Relaxed structures from a DFT study of cyclo[CH2CH2CHCHCH] adsorbed on Ni/Si-terminated NiSi(111)

They can include metastable forms and reference structures, such as a clean host or a free molecule. Learned potentials proposed many of the starting structures, and made any amorphous part.

A slab (C5H7Ni42Si48), relaxed in rev-vdW-DF2 with the first 51 atoms held:
102
Lattice="12.2077 0 0 -3.6401 9.4845 0 0 0 25" pbc="T T F"
Si 10.925 0.632 6
Si 5.643 3.794 6
Si 0.36 6.955 6
Ni 10.224 2.833 6.214
Ni 4.942 5.995 6.214
Ni -0.341 9.156 6.214
Si 5.426 0.475 6.349
Si 0.144 3.637 6.349
Si 7.069 6.798 6.349
Si 1.746 1.488 6.425
Si 8.671 4.65 6.425
Si 3.389 7.811 6.425
Ni 3.874 2.291 6.56
Ni -1.409 5.453 6.56
Ni 5.516 8.614 6.56
Si 8.455 1.331 6.774
Si 3.172 4.492 6.774
Si -2.11 7.654 6.774
Ni 6.365 2.25 7.511
Ni 1.083 5.412 7.511
Ni 8.008 8.573 7.511
Ni -0.119 1.743 7.78
Ni 6.806 4.905 7.78
Ni 1.523 8.066 7.78
Si 9.998 2.662 8.517
Si 4.716 5.824 8.517
Si -0.567 8.985 8.517
Ni 2.372 1.702 8.731
Ni 9.297 4.863 8.731
Ni 4.015 8.025 8.731
Si 6.102 0.357 8.942
Si 4.499 2.505 8.866
Si 0.82 3.518 8.942
Si -0.783 5.667 8.866
Si 7.745 6.68 8.942
Si 6.142 8.828 8.866
Ni 8.229 1.16 9.077
Ni 2.947 4.321 9.077
Ni -2.336 7.483 9.077
Si 0.603 0.2 9.291
Si 7.528 3.361 9.291
Si 2.246 6.522 9.291
Ni 10.721 1.119 10.028
Ni 5.438 4.28 10.028
Ni 0.156 7.441 10.028
Ni 4.236 0.612 10.296
Ni -1.046 3.773 10.296
Ni 5.879 6.934 10.296
Si 2.147 1.531 11.033
Si 9.072 4.692 11.033
Si 3.789 7.854 11.033
Ni 6.724 0.552 11.243
Ni 1.442 3.727 11.215
Ni 8.37 6.898 11.241
Si 8.865 1.34 11.419
Si 3.565 4.499 11.42
Si -1.697 7.667 11.419
Si 5.172 2.369 11.451
Si -0.093 5.527 11.504
Si 6.819 8.699 11.477
Ni 0.381 0.009 11.583
Ni 7.326 3.165 11.571
Ni 2.045 6.34 11.588
Si 6.647 5.389 11.72
Si -0.295 2.235 11.794
Si 1.294 8.553 11.78
Ni 9.795 3.132 12.541
Ni 4.474 6.248 12.577
Ni -0.827 9.468 12.555
Ni 4.919 8.905 12.839
Ni 3.309 2.622 12.858
Ni -1.982 5.777 12.859
Si 6.53 0.213 13.629
Si 1.313 3.484 13.625
Ni 5.78 2.466 13.656
Ni 0.533 5.738 13.722
Si 8.188 6.626 13.658
Ni 7.341 8.818 13.717
Si 0.906 0.046 13.949
Ni 6.55 4.943 13.855
Si 9.53 1.201 14.003
Ni -0.489 1.876 13.98
Si 7.904 3.098 13.955
Si 4.356 4.297 14.049
Si 2.666 6.738 14.024
Ni 1.033 8.272 13.962
Si -1.107 7.556 14.052
Si 4.178 0.97 14.234
Si -1.015 4.103 14.207
Si 5.774 7.19 14.248
C 3.52 6.389 15.734
C 3.814 4.878 15.824
C 4.896 7.05 15.963
H 2.916 4.305 16.102
H 4.786 8.088 16.32
H 2.807 6.709 16.519
H 5.681 3.969 16.592
C 4.947 4.741 16.873
H 6.692 6.107 16.855
C 5.601 6.143 17.001
H 4.517 4.431 17.838
H 5.43 6.546 18.012

A slab (C5H7Ni42Si48), relaxed in rev-vdW-DF2 with the first 51 atoms held:
102
Lattice="12.2077 0 0 -3.6401 9.4845 0 0 0 25" pbc="T T F"
Si 10.925 0.632 6
Si 5.643 3.794 6
Si 0.36 6.955 6
Ni 10.224 2.833 6.214
Ni 4.942 5.995 6.214
Ni -0.341 9.156 6.214
Si 5.426 0.475 6.349
Si 0.144 3.637 6.349
Si 7.069 6.798 6.349
Si 1.746 1.488 6.425
Si 8.671 4.65 6.425
Si 3.389 7.811 6.425
Ni 3.874 2.291 6.56
Ni -1.409 5.453 6.56
Ni 5.516 8.614 6.56
Si 8.455 1.331 6.774
Si 3.172 4.492 6.774
Si -2.11 7.654 6.774
Ni 6.365 2.25 7.511
Ni 1.083 5.412 7.511
Ni 8.008 8.573 7.511
Ni -0.119 1.743 7.78
Ni 6.806 4.905 7.78
Ni 1.523 8.066 7.78
Si 9.998 2.662 8.517
Si 4.716 5.824 8.517
Si -0.567 8.985 8.517
Ni 2.372 1.702 8.731
Ni 9.297 4.863 8.731
Ni 4.015 8.025 8.731
Si 6.102 0.357 8.942
Si 4.499 2.505 8.866
Si 0.82 3.518 8.942
Si -0.783 5.667 8.866
Si 7.745 6.68 8.942
Si 6.142 8.828 8.866
Ni 8.229 1.16 9.077
Ni 2.947 4.321 9.077
Ni -2.336 7.483 9.077
Si 0.603 0.2 9.291
Si 7.528 3.361 9.291
Si 2.246 6.522 9.291
Ni 10.721 1.119 10.028
Ni 5.438 4.28 10.028
Ni 0.156 7.441 10.028
Ni 4.236 0.612 10.296
Ni -1.046 3.773 10.296
Ni 5.879 6.934 10.296
Si 2.147 1.531 11.033
Si 9.072 4.692 11.033
Si 3.789 7.854 11.033
Ni 6.737 0.556 11.203
Ni 1.42 3.726 11.284
Ni 8.322 6.89 11.284
Si 8.875 1.347 11.429
Si 3.584 4.49 11.433
Si -0.083 5.553 11.385
Si -1.718 7.668 11.432
Si 5.164 2.354 11.514
Si 6.827 8.711 11.478
Ni -3.24 9.465 11.538
Ni 7.311 3.146 11.583
Ni 2.061 6.33 11.57
Si -0.342 2.203 11.803
Si 6.608 5.345 11.751
Si 1.334 8.554 11.775
Ni 9.738 3.154 12.607
Ni 4.529 6.297 12.57
Ni -1.963 5.757 12.697
Ni -0.836 9.419 12.672
Ni 3.252 2.593 12.875
Ni 4.944 8.95 12.851
Si 6.547 0.275 13.6
Ni 0.503 5.666 13.578
Ni 5.677 2.491 13.749
Si 1.207 3.448 13.67
Ni 7.426 9.055 13.679
Si 0.93 0.52 13.782
Ni 6.38 4.944 13.943
Si 2.606 6.371 13.942
Si 6.215 7.209 13.937
Ni 1.171 8.161 13.948
Ni -0.635 2.071 14.025
Si 7.803 3.177 13.969
Si 4.176 4.384 14.039
Si 9.447 1.262 14.061
Si 8.466 5.927 14.119
Si -0.991 7.391 14.076
Si 4.206 0.865 14.305
Si -1.206 4.308 14.322
C 9.359 6.103 15.818
C -1.861 7.284 15.819
C 10.291 4.873 16.037
H -2.372 8.239 16.014
H 9.736 4.025 16.47
H 8.631 6.191 16.648
H 0.203 5.008 16.676
H 0.145 7.38 16.764
C -0.846 6.929 16.932
C -0.788 5.381 16.981
H -1.222 7.325 17.89
H -0.961 5.02 18.007
